Relaxed point defects in Hf3TiO8 (P-1)

Each is one defect in a periodic cell, named by the atoms that it adds and removes. Nearby atoms may have rearranged, and its site needn't be the most stable one. Unless it was free, the lattice is the bulk crystal's, which may come from another functional.

Mn in place of one Ti atom (Hf24MnO64Ti7, charge +2, atomic moments summing to 1.2 μB), loosely relaxed in r2SCAN:
96
Lattice="1.7164 -10.3785 -0.0074 -9.2295 -5.2284 0.0051 0.9972 -5.0406 -10.205" pbc="T T T"
Hf -3.173 -16.955 -10.035
Hf -4.028 -11.755 -10.003
Hf 1.027 -11.773 -9.962
Hf 0.15 -6.561 -9.985
O 0.257 -13.653 -9.338
O -4.779 -13.635 -9.344
O -0.597 -8.468 -9.338
O -5.656 -8.439 -9.333
O -2.109 -15.336 -8.984
O -8.027 -10.162 -8.975
O -2.968 -10.142 -8.967
O -7.061 -15.375 -8.923
O -2.468 -12.698 -8.857
O -3.343 -7.516 -8.858
O -7.534 -12.74 -8.809
O -6.683 -17.896 -8.712
O -4.456 -16.222 -8.565
O -5.312 -11.073 -8.533
O -0.259 -11.076 -8.508
O -1.14 -5.906 -8.502
Hf -3.595 -14.362 -7.894
Hf -4.509 -9.2 -7.874
Hf 1.389 -14.407 -7.84
Hf 0.543 -9.218 -7.846
Mn -5.944 -16.358 -7.564
Ti -6.818 -11.367 -7.446
Ti -1.824 -11.349 -7.418
Ti -2.699 -6.181 -7.423
O -5.319 -14.782 -6.774
O -0.347 -14.785 -6.755
O -6.2 -9.591 -6.75
O -1.161 -9.583 -6.747
O -2.6 -15.663 -6.392
O -3.081 -13.043 -6.391
O 1.721 -10.559 -6.439
O -3.42 -10.465 -6.378
O -3.965 -7.846 -6.397
O 0.805 -5.36 -6.391
O 1.057 -7.977 -6.306
O -5.116 -17.336 -6.218
O 1.813 -13.263 -6.213
O -5.838 -12.188 -6.073
O -0.779 -12.133 -6.056
O -1.647 -6.952 -6.053
Hf -6.594 -14.069 -5.294
Hf -1.567 -14.011 -5.297
Hf -7.486 -8.908 -5.308
Hf -2.435 -8.823 -5.305
Hf -4.123 -11.807 -4.912
Hf 0.962 -11.841 -4.922
Hf 0.084 -6.65 -4.903
Hf -4.988 -6.61 -4.908
O -4.894 -13.677 -4.153
O -5.772 -8.459 -4.191
O -0.729 -8.505 -4.135
O -1.592 -3.3 -4.097
O -7.297 -15.403 -3.867
O -7.636 -12.837 -3.78
O -2.596 -12.766 -3.836
O -8.166 -10.22 -3.836
O -3.117 -10.161 -3.849
O -8.47 -7.627 -3.791
O -3.465 -7.565 -3.847
O -3.975 -4.987 -3.85
O -0.31 -11.052 -3.474
O -5.386 -11.036 -3.491
O -6.25 -5.851 -3.503
O -1.172 -5.873 -3.454
Ti -3.858 -14.465 -2.796
Ti -4.727 -9.273 -2.818
Ti 0.369 -9.276 -2.789
Ti -0.495 -4.089 -2.759
Hf -2.008 -11.423 -2.365
Hf -7.054 -11.445 -2.336
Hf -7.911 -6.259 -2.339
Hf -2.869 -6.243 -2.349
O -5.38 -14.752 -1.696
O -6.242 -9.549 -1.716
O -1.177 -9.545 -1.702
O -2.043 -4.364 -1.685
O -3.162 -13.111 -1.368
O -4.01 -7.922 -1.374
O -3.534 -10.482 -1.268
O 1.5 -10.473 -1.268
O 1.023 -7.912 -1.317
O -4.395 -5.293 -1.256
O 0.164 -2.724 -1.342
O 0.649 -5.274 -1.215
O -5.904 -12.182 -0.872
O -0.852 -12.166 -0.877
O -6.756 -6.992 -0.869
O -1.694 -6.978 -0.869
Hf -6.643 -14.08 -0.212
Hf -7.483 -8.874 -0.222
Hf -2.463 -8.872 -0.238
Hf -3.327 -3.683 -0.215
